Relaxed structures from a DFT study of the reaction Sb (adatom) + Si (top layer) → Sb (top layer) + Si (adatom) (incorporation of an adatom) on clean Si(001)-2×1, strained by −3.0% in its plane

They can include metastable forms, forms that only their symmetry keeps from distorting, and reference structures, such as a clean host or a free molecule. Many lattices were held, and may come from another functional. Learned potentials proposed many of the starting structures, and made any amorphous part.

A slab (32 H, 1 Sb and 112 Si atoms, net moment 1 μB), relaxed in r2SCAN+rVV10 with the first 64 atoms held:
145
Lattice="14.9135 0 0 0 14.9135 0 0 0 25" pbc="T T F"
H 1.864 0.753 6
H 5.593 0.753 6
H 9.321 0.753 6
H 13.049 0.753 6
H 1.864 2.975 6
H 5.593 2.975 6
H 9.321 2.975 6
H 13.049 2.975 6
H 1.864 4.482 6
H 5.593 4.482 6
H 9.321 4.482 6
H 13.049 4.482 6
H 1.864 6.704 6
H 5.593 6.704 6
H 9.321 6.704 6
H 13.049 6.704 6
H 1.864 8.21 6
H 5.593 8.21 6
H 9.321 8.21 6
H 13.049 8.21 6
H 1.864 10.432 6
H 5.593 10.432 6
H 9.321 10.432 6
H 13.049 10.432 6
H 1.864 11.938 6
H 5.593 11.938 6
H 9.321 11.938 6
H 13.049 11.938 6
H 1.864 14.16 6
H 5.593 14.16 6
H 9.321 14.16 6
H 13.049 14.16 6
Si 1.864 1.864 6.993
Si 5.593 1.864 6.993
Si 9.321 1.864 6.993
Si 13.049 1.864 6.993
Si 1.864 5.593 6.993
Si 5.593 5.593 6.993
Si 9.321 5.593 6.993
Si 13.049 5.593 6.993
Si 1.864 9.321 6.993
Si 5.593 9.321 6.993
Si 9.321 9.321 6.993
Si 13.049 9.321 6.993
Si 1.864 13.049 6.993
Si 5.593 13.049 6.993
Si 9.321 13.049 6.993
Si 13.049 13.049 6.993
Si 0 1.864 8.38
Si 3.728 1.864 8.38
Si 7.457 1.864 8.38
Si 11.185 1.864 8.38
Si 0 5.593 8.38
Si 3.728 5.593 8.38
Si 7.457 5.593 8.38
Si 11.185 5.593 8.38
Si 0 9.321 8.38
Si 3.728 9.321 8.38
Si 7.457 9.321 8.38
Si 11.185 9.321 8.38
Si 0 13.049 8.38
Si 3.728 13.049 8.38
Si 7.457 13.049 8.38
Si 11.185 13.049 8.38
Si 3.751 0 9.772
Si 7.397 0 9.768
Si 11.199 0 9.76
Si 14.851 0 9.765
Si 3.805 3.733 9.783
Si 7.43 3.732 9.776
Si 11.213 3.723 9.756
Si 14.904 3.726 9.757
Si 3.779 7.457 9.763
Si 7.397 7.457 9.77
Si 11.189 7.457 9.755
Si 14.856 7.457 9.756
Si 3.805 11.18 9.783
Si 7.431 11.181 9.777
Si 11.214 11.191 9.757
Si 14.904 11.188 9.757
Si 1.862 7.458 11.027
Si 1.836 0 11.064
Si 9.299 0 11.061
Si 1.895 3.727 11.068
Si 9.327 3.744 11.082
Si 9.292 7.458 11.066
Si 1.896 11.188 11.069
Si 9.328 11.169 11.084
Si 13.018 0.001 11.23
Si 13.063 3.689 11.181
Si 13.017 7.457 11.206
Si 13.064 11.227 11.181
Si 5.569 -0.001 11.255
Si 5.628 3.757 11.291
Si 5.58 7.456 11.273
Si 5.628 11.154 11.292
Si 1.862 1.866 12.433
Si 9.316 1.863 12.42
Si 1.89 5.619 12.405
Si 9.32 5.608 12.438
Si 1.888 9.295 12.407
Si 9.324 9.305 12.444
Si 1.861 13.05 12.436
Si 9.318 13.051 12.42
Si 12.986 5.546 12.563
Si 12.987 9.369 12.563
Si 5.614 1.867 12.69
Si 13.033 1.86 12.654
Si 5.614 13.044 12.69
Si 13.033 13.056 12.654
Si 5.639 5.63 12.757
Si 5.638 9.28 12.759
Si 0.017 5.605 13.814
Si 0.015 9.313 13.818
Si 11.101 5.511 13.908
Si 11.106 9.406 13.914
Si 0.062 1.737 13.966
Si 7.566 1.754 13.995
Si 3.647 1.972 13.973
Si 11.096 1.984 13.964
Si 3.618 5.515 14.02
Si 3.617 9.393 14.02
Si 3.649 12.938 13.976
Si 11.096 12.932 13.964
Si 0.06 13.179 13.968
Si 7.566 13.156 13.994
Si 7.623 5.771 14.07
Si 7.624 9.139 14.072
Si 2.732 -0.001 14.721
Si 10.203 0.001 14.715
Si 0.973 3.704 14.712
Si 8.486 3.742 14.718
Si 0.972 11.213 14.713
Si 8.488 11.168 14.716
Si 2.671 7.453 14.881
Si 10.863 7.457 15.138
Si 0.232 7.459 15.194
Si 0.523 0.002 15.503
Si 3.171 3.722 15.498
Si 10.702 3.761 15.456
Si 3.17 11.187 15.498
Si 10.703 11.157 15.46
Si 8.006 14.911 15.521
Si 8.313 7.453 15.653
Sb 12.965 7.346 16.849

A slab (32 H, 1 Sb and 112 Si atoms, net moment 1 μB), relaxed in r2SCAN+rVV10 with the first 64 atoms held:
145
Lattice="14.9135 0 0 0 14.9135 0 0 0 25" pbc="T T F"
H 1.864 0.753 6
H 5.593 0.753 6
H 9.321 0.753 6
H 13.049 0.753 6
H 1.864 2.975 6
H 5.593 2.975 6
H 9.321 2.975 6
H 13.049 2.975 6
H 1.864 4.482 6
H 5.593 4.482 6
H 9.321 4.482 6
H 13.049 4.482 6
H 1.864 6.704 6
H 5.593 6.704 6
H 9.321 6.704 6
H 13.049 6.704 6
H 1.864 8.21 6
H 5.593 8.21 6
H 9.321 8.21 6
H 13.049 8.21 6
H 1.864 10.432 6
H 5.593 10.432 6
H 9.321 10.432 6
H 13.049 10.432 6
H 1.864 11.938 6
H 5.593 11.938 6
H 9.321 11.938 6
H 13.049 11.938 6
H 1.864 14.16 6
H 5.593 14.16 6
H 9.321 14.16 6
H 13.049 14.16 6
Si 1.864 1.864 6.993
Si 5.593 1.864 6.993
Si 9.321 1.864 6.993
Si 13.049 1.864 6.993
Si 1.864 5.593 6.993
Si 5.593 5.593 6.993
Si 9.321 5.593 6.993
Si 13.049 5.593 6.993
Si 1.864 9.321 6.993
Si 5.593 9.321 6.993
Si 9.321 9.321 6.993
Si 13.049 9.321 6.993
Si 1.864 13.049 6.993
Si 5.593 13.049 6.993
Si 9.321 13.049 6.993
Si 13.049 13.049 6.993
Si 0 1.864 8.38
Si 3.728 1.864 8.38
Si 7.457 1.864 8.38
Si 11.185 1.864 8.38
Si 0 5.593 8.38
Si 3.728 5.593 8.38
Si 7.457 5.593 8.38
Si 11.185 5.593 8.38
Si 0 9.321 8.38
Si 3.728 9.321 8.38
Si 7.457 9.321 8.38
Si 11.185 9.321 8.38
Si 0 13.049 8.38
Si 3.728 13.049 8.38
Si 7.457 13.049 8.38
Si 11.185 13.049 8.38
Si 3.784 0 9.767
Si 7.439 0 9.768
Si 11.246 0 9.771
Si 14.891 0 9.771
Si 3.734 3.722 9.751
Si 7.424 3.723 9.756
Si 11.223 3.733 9.778
Si 14.849 3.732 9.782
Si 3.773 7.456 9.757
Si 7.435 7.457 9.755
Si 11.247 7.456 9.77
Si 14.871 7.457 9.765
Si 3.733 11.191 9.751
Si 7.422 11.191 9.756
Si 11.223 11.181 9.778
Si 14.848 11.182 9.782
Si 1.866 7.457 11.043
Si 1.886 0 11.069
Si 9.346 0.002 11.068
Si 1.843 3.732 11.071
Si 9.317 3.734 11.073
Si 9.341 7.455 11.051
Si 1.841 11.182 11.071
Si 9.317 11.183 11.072
Si 5.615 0 11.238
Si 5.57 3.683 11.177
Si 5.608 7.456 11.21
Si 5.568 11.23 11.177
Si 13.073 -0.001 11.257
Si 13.028 3.759 11.294
Si 13.063 7.457 11.274
Si 13.026 11.155 11.295
Si 1.86 1.866 12.432
Si 9.32 1.867 12.433
Si 1.815 5.61 12.409
Si 9.292 5.607 12.422
Si 1.811 9.304 12.407
Si 9.293 9.307 12.414
Si 1.859 13.047 12.433
Si 9.319 13.051 12.432
Si 5.609 5.537 12.562
Si 5.604 9.374 12.56
Si 5.584 1.862 12.66
Si 13.043 1.868 12.694
Si 13.042 13.045 12.696
Si 5.581 13.052 12.661
Si 13.069 5.634 12.763
Si 13.066 9.28 12.762
Si 3.675 5.602 13.829
Si 3.671 9.313 13.826
Si 7.507 5.476 13.893
Si 7.508 9.431 13.882
Si 3.645 1.742 13.978
Si 11.088 1.748 13.999
Si 0.089 1.976 13.989
Si 7.528 1.977 13.966
Si 0.161 5.566 14.049
Si 11.039 5.68 14.01
Si 11.036 9.237 14.005
Si 0.088 12.934 13.99
Si 7.526 12.935 13.964
Si 3.641 13.173 13.98
Si 11.086 13.169 14.001
Si 0.158 9.346 14.05
Si 2.717 3.703 14.726
Si 10.115 3.7 14.733
Si 2.713 11.211 14.729
Si 10.114 11.216 14.732
Si 0.998 14.912 14.727
Si 8.427 14.911 14.724
Si 7.618 7.457 15.089
Si 0.91 7.456 15.249
Si 3.395 7.458 15.187
Si 10.115 7.46 15.26
Si 3.205 0.001 15.512
Si 10.629 0.003 15.523
Si 0.529 3.736 15.508
Si 7.903 3.751 15.476
Si 0.523 11.174 15.51
Si 7.901 11.156 15.465
Sb 5.544 7.529 16.856

A slab (32 H, 1 Sb and 112 Si atoms, net moment 1 μB), relaxed in r2SCAN+rVV10 with the first 64 atoms held:
145
Lattice="14.9135 0 0 0 14.9135 0 0 0 25" pbc="T T F"
H 1.864 0.753 6
H 5.593 0.753 6
H 9.321 0.753 6
H 13.049 0.753 6
H 1.864 2.975 6
H 5.593 2.975 6
H 9.321 2.975 6
H 13.049 2.975 6
H 1.864 4.482 6
H 5.593 4.482 6
H 9.321 4.482 6
H 13.049 4.482 6
H 1.864 6.704 6
H 5.593 6.704 6
H 9.321 6.704 6
H 13.049 6.704 6
H 1.864 8.21 6
H 5.593 8.21 6
H 9.321 8.21 6
H 13.049 8.21 6
H 1.864 10.432 6
H 5.593 10.432 6
H 9.321 10.432 6
H 13.049 10.432 6
H 1.864 11.938 6
H 5.593 11.938 6
H 9.321 11.938 6
H 13.049 11.938 6
H 1.864 14.16 6
H 5.593 14.16 6
H 9.321 14.16 6
H 13.049 14.16 6
Si 1.864 1.864 6.993
Si 5.593 1.864 6.993
Si 9.321 1.864 6.993
Si 13.049 1.864 6.993
Si 1.864 5.593 6.993
Si 5.593 5.593 6.993
Si 9.321 5.593 6.993
Si 13.049 5.593 6.993
Si 1.864 9.321 6.993
Si 5.593 9.321 6.993
Si 9.321 9.321 6.993
Si 13.049 9.321 6.993
Si 1.864 13.049 6.993
Si 5.593 13.049 6.993
Si 9.321 13.049 6.993
Si 13.049 13.049 6.993
Si 0 1.864 8.38
Si 3.728 1.864 8.38
Si 7.457 1.864 8.38
Si 11.185 1.864 8.38
Si 0 5.593 8.38
Si 3.728 5.593 8.38
Si 7.457 5.593 8.38
Si 11.185 5.593 8.38
Si 0 9.321 8.38
Si 3.728 9.321 8.38
Si 7.457 9.321 8.38
Si 11.185 9.321 8.38
Si 0 13.049 8.38
Si 3.728 13.049 8.38
Si 7.457 13.049 8.38
Si 11.185 13.049 8.38
Si 14.871 3.717 9.748
Si 14.911 7.467 9.748
Si 7.451 0.005 9.775
Si 11.239 0.003 9.775
Si 14.879 0.002 9.773
Si 3.743 3.727 9.76
Si 7.405 3.727 9.77
Si 11.196 3.728 9.764
Si 3.782 7.46 9.762
Si 7.432 7.46 9.765
Si 11.237 7.458 9.76
Si 3.753 11.186 9.764
Si 7.416 11.179 9.785
Si 11.202 11.183 9.772
Si 14.847 11.182 9.774
Si 3.78 14.912 9.76
Si 1.88 -0.001 11.057
Si 9.352 0.029 11.098
Si 1.843 3.728 11.062
Si 9.298 3.734 11.084
Si 1.885 7.456 11.065
Si 9.34 7.469 11.064
Si 1.844 11.186 11.057
Si 9.317 11.162 11.106
Si 5.562 3.724 11.227
Si 13.043 3.686 11.194
Si 5.605 7.472 11.233
Si 13.09 7.489 11.193
Si 5.569 11.185 11.244
Si 5.613 14.902 11.225
Si 13.061 0.007 11.264
Si 13.011 11.181 11.258
Si 1.863 1.862 12.419
Si 1.832 5.591 12.425
Si 9.241 5.613 12.417
Si 1.862 9.324 12.421
Si 1.863 13.049 12.418
Si 9.328 13.055 12.432
Si 9.381 1.899 12.48
Si 13.115 5.589 12.52
Si 9.324 9.288 12.481
Si 5.563 1.852 12.642
Si 5.531 5.595 12.635
Si 13.031 1.875 12.705
Si 5.59 9.328 12.68
Si 13.038 9.305 12.688
Si 13.041 13.047 12.686
Si 5.592 13.053 12.672
Si 11.15 5.591 13.726
Si 7.517 1.879 13.923
Si 7.472 5.603 13.911
Si 3.635 1.739 13.972
Si 0.088 1.983 13.967
Si 0.039 5.478 13.969
Si 3.609 5.707 13.963
Si 3.635 9.196 13.974
Si 0.085 9.442 13.966
Si 7.55 9.409 13.968
Si 0.089 12.934 13.97
Si 7.546 12.95 13.971
Si 3.638 13.162 13.968
Si 11.091 13.155 13.994
Si 11.104 1.857 14.074
Si 11.11 9.193 14.051
Si 0.991 0.004 14.717
Si 2.722 3.72 14.703
Si 0.957 7.449 14.713
Si 2.737 11.179 14.714
Si 8.495 14.889 14.744
Si 10.153 11.183 14.766
Si 8.135 3.751 15.112
Si 10.499 3.838 15.224
Si 10.437 7.291 15.278
Si 10.689 0.013 15.519
Si 0.514 3.734 15.495
Si 3.167 7.447 15.504
Si 0.533 11.186 15.503
Si 7.94 11.187 15.47
Si 3.196 14.906 15.506
Sb 7.817 7.469 15.649
Si 11.844 5.586 16.044

A slab (32 H, 1 Sb and 112 Si atoms, net moment 1 μB), relaxed in r2SCAN+rVV10 with the first 64 atoms held:
145
Lattice="14.9135 0 0 0 14.9135 0 0 0 25" pbc="T T F"
H 1.864 0.753 6
H 5.593 0.753 6
H 9.321 0.753 6
H 13.049 0.753 6
H 1.864 2.975 6
H 5.593 2.975 6
H 9.321 2.975 6
H 13.049 2.975 6
H 1.864 4.482 6
H 5.593 4.482 6
H 9.321 4.482 6
H 13.049 4.482 6
H 1.864 6.704 6
H 5.593 6.704 6
H 9.321 6.704 6
H 13.049 6.704 6
H 1.864 8.21 6
H 5.593 8.21 6
H 9.321 8.21 6
H 13.049 8.21 6
H 1.864 10.432 6
H 5.593 10.432 6
H 9.321 10.432 6
H 13.049 10.432 6
H 1.864 11.938 6
H 5.593 11.938 6
H 9.321 11.938 6
H 13.049 11.938 6
H 1.864 14.16 6
H 5.593 14.16 6
H 9.321 14.16 6
H 13.049 14.16 6
Si 1.864 1.864 6.993
Si 5.593 1.864 6.993
Si 9.321 1.864 6.993
Si 13.049 1.864 6.993
Si 1.864 5.593 6.993
Si 5.593 5.593 6.993
Si 9.321 5.593 6.993
Si 13.049 5.593 6.993
Si 1.864 9.321 6.993
Si 5.593 9.321 6.993
Si 9.321 9.321 6.993
Si 13.049 9.321 6.993
Si 1.864 13.049 6.993
Si 5.593 13.049 6.993
Si 9.321 13.049 6.993
Si 13.049 13.049 6.993
Si 0 1.864 8.38
Si 3.728 1.864 8.38
Si 7.457 1.864 8.38
Si 11.185 1.864 8.38
Si 0 5.593 8.38
Si 3.728 5.593 8.38
Si 7.457 5.593 8.38
Si 11.185 5.593 8.38
Si 0 9.321 8.38
Si 3.728 9.321 8.38
Si 7.457 9.321 8.38
Si 11.185 9.321 8.38
Si 0 13.049 8.38
Si 3.728 13.049 8.38
Si 7.457 13.049 8.38
Si 11.185 13.049 8.38
Si 14.876 7.445 9.748
Si 14.907 11.196 9.748
Si 3.751 0.001 9.763
Si 11.201 -0.001 9.771
Si 3.782 3.725 9.762
Si 7.452 3.733 9.777
Si 11.235 3.73 9.78
Si 14.877 3.731 9.775
Si 3.745 7.454 9.758
Si 7.404 7.456 9.767
Si 11.214 7.457 9.751
Si 3.782 11.188 9.763
Si 7.433 11.188 9.767
Si 11.225 11.185 9.769
Si 7.413 14.908 9.783
Si 14.847 14.912 9.773
Si 1.843 0.001 11.057
Si 1.879 3.729 11.057
Si 9.349 3.762 11.109
Si 1.846 7.456 11.063
Si 9.315 7.463 11.053
Si 1.884 11.184 11.063
Si 9.328 11.193 11.085
Si 9.314 14.9 11.101
Si 5.615 3.712 11.227
Si 5.56 7.447 11.227
Si 13.049 7.415 11.193
Si 5.608 11.193 11.234
Si 13.086 11.217 11.195
Si 5.566 14.908 11.243
Si 13.058 3.738 11.269
Si 13.012 14.912 11.255
Si 1.859 1.865 12.418
Si 9.319 1.873 12.442
Si 1.862 5.591 12.421
Si 1.831 9.32 12.425
Si 9.241 9.313 12.414
Si 1.864 13.052 12.418
Si 9.384 5.651 12.465
Si 13.115 9.315 12.522
Si 9.32 13.031 12.484
Si 5.565 5.575 12.644
Si 5.53 9.315 12.637
Si 5.591 1.858 12.673
Si 13.038 1.863 12.688
Si 13.024 5.608 12.708
Si 5.588 13.05 12.678
Si 13.045 13.039 12.685
Si 11.148 9.319 13.726
Si 7.539 5.607 13.891
Si 7.474 9.301 13.909
Si 0.086 1.744 13.972
Si 7.535 1.725 13.989
Si 3.635 1.974 13.965
Si 11.088 1.977 14
Si 3.635 5.466 13.974
Si 0.084 5.711 13.968
Si 0.039 9.202 13.97
Si 3.607 9.433 13.963
Si 3.634 12.919 13.972
Si 11.12 12.939 14.046
Si 7.538 13.138 13.983
Si 0.089 13.168 13.964
Si 11.089 5.607 14.075
Si 0.985 3.729 14.715
Si 8.473 3.678 14.724
Si 2.72 7.447 14.705
Si 0.958 11.174 14.71
Si 2.738 14.904 14.712
Si 10.157 0.004 14.772
Si 8.054 11.183 15.098
Si 10.513 7.585 15.244
Si 10.411 11.037 15.251
Si 3.19 3.717 15.504
Si 10.66 3.754 15.507
Si 0.511 7.459 15.499
Si 3.165 11.172 15.504
Si 0.536 14.91 15.504
Si 7.948 14.893 15.509
Sb 7.893 7.45 15.663
Si 11.838 9.352 16.045

A slab (32 H, 1 Sb and 112 Si atoms, net moment 1 μB), relaxed in r2SCAN+rVV10 with the first 64 atoms held:
145
Lattice="14.9135 0 0 0 14.9135 0 0 0 25" pbc="T T F"
H 1.864 0.753 6
H 5.593 0.753 6
H 9.321 0.753 6
H 13.049 0.753 6
H 1.864 2.975 6
H 5.593 2.975 6
H 9.321 2.975 6
H 13.049 2.975 6
H 1.864 4.482 6
H 5.593 4.482 6
H 9.321 4.482 6
H 13.049 4.482 6
H 1.864 6.704 6
H 5.593 6.704 6
H 9.321 6.704 6
H 13.049 6.704 6
H 1.864 8.21 6
H 5.593 8.21 6
H 9.321 8.21 6
H 13.049 8.21 6
H 1.864 10.432 6
H 5.593 10.432 6
H 9.321 10.432 6
H 13.049 10.432 6
H 1.864 11.938 6
H 5.593 11.938 6
H 9.321 11.938 6
H 13.049 11.938 6
H 1.864 14.16 6
H 5.593 14.16 6
H 9.321 14.16 6
H 13.049 14.16 6
Si 1.864 1.864 6.993
Si 5.593 1.864 6.993
Si 9.321 1.864 6.993
Si 13.049 1.864 6.993
Si 1.864 5.593 6.993
Si 5.593 5.593 6.993
Si 9.321 5.593 6.993
Si 13.049 5.593 6.993
Si 1.864 9.321 6.993
Si 5.593 9.321 6.993
Si 9.321 9.321 6.993
Si 13.049 9.321 6.993
Si 1.864 13.049 6.993
Si 5.593 13.049 6.993
Si 9.321 13.049 6.993
Si 13.049 13.049 6.993
Si 0 1.864 8.38
Si 3.728 1.864 8.38
Si 7.457 1.864 8.38
Si 11.185 1.864 8.38
Si 0 5.593 8.38
Si 3.728 5.593 8.38
Si 7.457 5.593 8.38
Si 11.185 5.593 8.38
Si 0 9.321 8.38
Si 3.728 9.321 8.38
Si 7.457 9.321 8.38
Si 11.185 9.321 8.38
Si 0 13.049 8.38
Si 3.728 13.049 8.38
Si 7.457 13.049 8.38
Si 11.185 13.049 8.38
Si 3.732 3.739 9.747
Si 3.762 14.906 9.742
Si 14.904 -0.001 9.753
Si 7.415 3.731 9.77
Si 11.201 3.732 9.766
Si 14.858 3.731 9.762
Si 11.232 7.45 9.781
Si 3.789 7.454 9.764
Si 7.446 7.452 9.781
Si 14.898 7.457 9.757
Si 3.765 11.191 9.775
Si 7.414 11.186 9.783
Si 11.187 11.189 9.782
Si 14.857 11.185 9.765
Si 7.441 14.909 9.763
Si 11.243 14.909 9.769
Si 1.885 0.003 11.062
Si 1.842 3.729 11.062
Si 9.31 3.727 11.091
Si 9.342 7.413 11.117
Si 1.886 7.46 11.056
Si 1.849 11.188 11.056
Si 9.294 11.175 11.125
Si 9.343 14.873 11.075
Si 13.028 3.735 11.227
Si 5.551 3.776 11.194
Si 5.613 7.458 11.241
Si 13.085 7.456 11.227
Si 13.023 11.185 11.234
Si 5.585 14.898 11.183
Si 13.094 14.911 11.218
Si 5.588 11.212 11.266
Si 9.398 1.836 12.408
Si 1.887 1.866 12.425
Si 1.859 5.598 12.418
Si 1.863 9.324 12.416
Si 1.866 13.051 12.42
Si 5.516 1.878 12.523
Si 9.288 5.544 12.524
Si 9.32 9.292 12.469
Si 9.3 13.039 12.509
Si 13.097 1.863 12.63
Si 13.068 13.056 12.649
Si 5.581 5.598 12.684
Si 13.058 5.597 12.656
Si 5.571 9.325 12.663
Si 13.055 9.315 12.653
Si 5.593 13.1 12.692
Si 7.483 1.875 13.718
Si 11.174 1.704 13.936
Si 7.522 9.297 13.942
Si 3.678 1.761 13.968
Si 0.107 1.972 13.958
Si 0.087 5.469 13.968
Si 7.502 5.556 14.035
Si 3.629 5.73 13.968
Si 11.138 5.754 13.997
Si 3.63 9.213 13.969
Si 11.128 9.153 13.974
Si 0.086 9.431 13.958
Si 0.091 12.93 13.966
Si 3.636 13.193 13.976
Si 7.52 13.243 14.047
Si 11.149 13.233 13.973
Si 2.756 3.735 14.704
Si 10.37 3.715 14.653
Si 0.984 7.451 14.715
Si 2.741 11.203 14.709
Si 10.399 11.199 14.681
Si 1.004 14.907 14.709
Si 8.116 11.241 15.051
Si 8.371 0.186 15.226
Si 8.1 3.62 15.226
Si 3.212 0.026 15.508
Si 10.752 0.036 15.538
Si 0.549 3.717 15.494
Si 3.189 7.47 15.511
Si 0.535 11.179 15.491
Si 10.721 7.459 15.563
Sb 7.977 7.468 15.71
Si 6.866 1.775 16.038

A slab (32 H, 1 Sb and 112 Si atoms, net moment 1 μB), relaxed in r2SCAN+rVV10 with the first 64 atoms held:
145
Lattice="14.9135 0 0 0 14.9135 0 0 0 25" pbc="T T F"
H 1.864 0.753 6
H 5.593 0.753 6
H 9.321 0.753 6
H 13.049 0.753 6
H 1.864 2.975 6
H 5.593 2.975 6
H 9.321 2.975 6
H 13.049 2.975 6
H 1.864 4.482 6
H 5.593 4.482 6
H 9.321 4.482 6
H 13.049 4.482 6
H 1.864 6.704 6
H 5.593 6.704 6
H 9.321 6.704 6
H 13.049 6.704 6
H 1.864 8.21 6
H 5.593 8.21 6
H 9.321 8.21 6
H 13.049 8.21 6
H 1.864 10.432 6
H 5.593 10.432 6
H 9.321 10.432 6
H 13.049 10.432 6
H 1.864 11.938 6
H 5.593 11.938 6
H 9.321 11.938 6
H 13.049 11.938 6
H 1.864 14.16 6
H 5.593 14.16 6
H 9.321 14.16 6
H 13.049 14.16 6
Si 1.864 1.864 6.993
Si 5.593 1.864 6.993
Si 9.321 1.864 6.993
Si 13.049 1.864 6.993
Si 1.864 5.593 6.993
Si 5.593 5.593 6.993
Si 9.321 5.593 6.993
Si 13.049 5.593 6.993
Si 1.864 9.321 6.993
Si 5.593 9.321 6.993
Si 9.321 9.321 6.993
Si 13.049 9.321 6.993
Si 1.864 13.049 6.993
Si 5.593 13.049 6.993
Si 9.321 13.049 6.993
Si 13.049 13.049 6.993
Si 0 1.864 8.38
Si 3.728 1.864 8.38
Si 7.457 1.864 8.38
Si 11.185 1.864 8.38
Si 0 5.593 8.38
Si 3.728 5.593 8.38
Si 7.457 5.593 8.38
Si 11.185 5.593 8.38
Si 0 9.321 8.38
Si 3.728 9.321 8.38
Si 7.457 9.321 8.38
Si 11.185 9.321 8.38
Si 0 13.049 8.38
Si 3.728 13.049 8.38
Si 7.457 13.049 8.38
Si 11.185 13.049 8.38
Si 3.727 0.01 9.75
Si 3.77 11.175 9.746
Si 7.411 0.001 9.768
Si 11.202 0.006 9.77
Si 14.851 0.002 9.768
Si 3.786 3.723 9.766
Si 7.437 3.728 9.769
Si 11.224 3.721 9.783
Si 14.891 3.727 9.756
Si 3.766 7.462 9.773
Si 7.408 7.461 9.774
Si 11.206 7.464 9.767
Si 14.863 7.457 9.763
Si 7.453 11.179 9.769
Si 11.24 11.181 9.775
Si 14.902 11.185 9.758
Si 9.304 -0.001 11.086
Si 1.88 3.728 11.054
Si 9.321 3.705 11.104
Si 1.853 7.46 11.058
Si 9.306 7.503 11.082
Si 1.889 11.19 11.063
Si 9.349 11.178 11.099
Si 1.837 14.909 11.067
Si 5.549 0.028 11.192
Si 13.024 -0.001 11.244
Si 5.619 3.711 11.241
Si 13.078 3.713 11.232
Si 13.031 7.457 11.232
Si 5.597 11.155 11.188
Si 13.091 11.191 11.226
Si 5.588 7.479 11.265
Si 1.856 1.868 12.417
Si 1.866 5.592 12.413
Si 9.337 5.622 12.4
Si 1.871 9.323 12.42
Si 1.895 13.048 12.436
Si 9.418 13.05 12.438
Si 9.308 1.841 12.494
Si 9.308 9.328 12.509
Si 5.534 13.046 12.529
Si 13.071 5.583 12.643
Si 13.073 9.326 12.646
Si 5.588 1.846 12.685
Si 13.047 1.865 12.679
Si 5.564 5.584 12.651
Si 5.608 9.353 12.707
Si 13.076 13.043 12.66
Si 7.499 13.035 13.73
Si 11.119 5.455 13.933
Si 7.542 5.579 13.891
Si 0.087 1.733 13.976
Si 11.096 1.939 13.985
Si 3.629 1.984 13.96
Si 3.631 5.472 13.973
Si 0.094 5.699 13.962
Si 0.095 9.203 13.966
Si 3.642 9.454 13.977
Si 11.156 9.522 13.978
Si 3.695 12.933 13.976
Si 11.151 12.947 13.977
Si 0.106 13.156 13.961
Si 7.496 1.685 14.067
Si 7.552 9.465 14.051
Si 8.489 3.646 14.744
Si 0.991 3.715 14.713
Si 2.743 7.466 14.708
Si 10.422 7.494 14.691
Si 1.007 11.181 14.712
Si 2.764 14.902 14.708
Si 10.591 14.89 15.102
Si 8.366 11.344 15.23
Si 8.239 14.729 15.278
Si 3.194 3.724 15.509
Si 10.69 3.728 15.49
Si 0.538 7.45 15.492
Si 3.217 11.198 15.51
Si 10.742 11.228 15.533
Si 0.558 14.895 15.5
Sb 7.997 7.439 15.656
Si 6.883 12.972 16.044
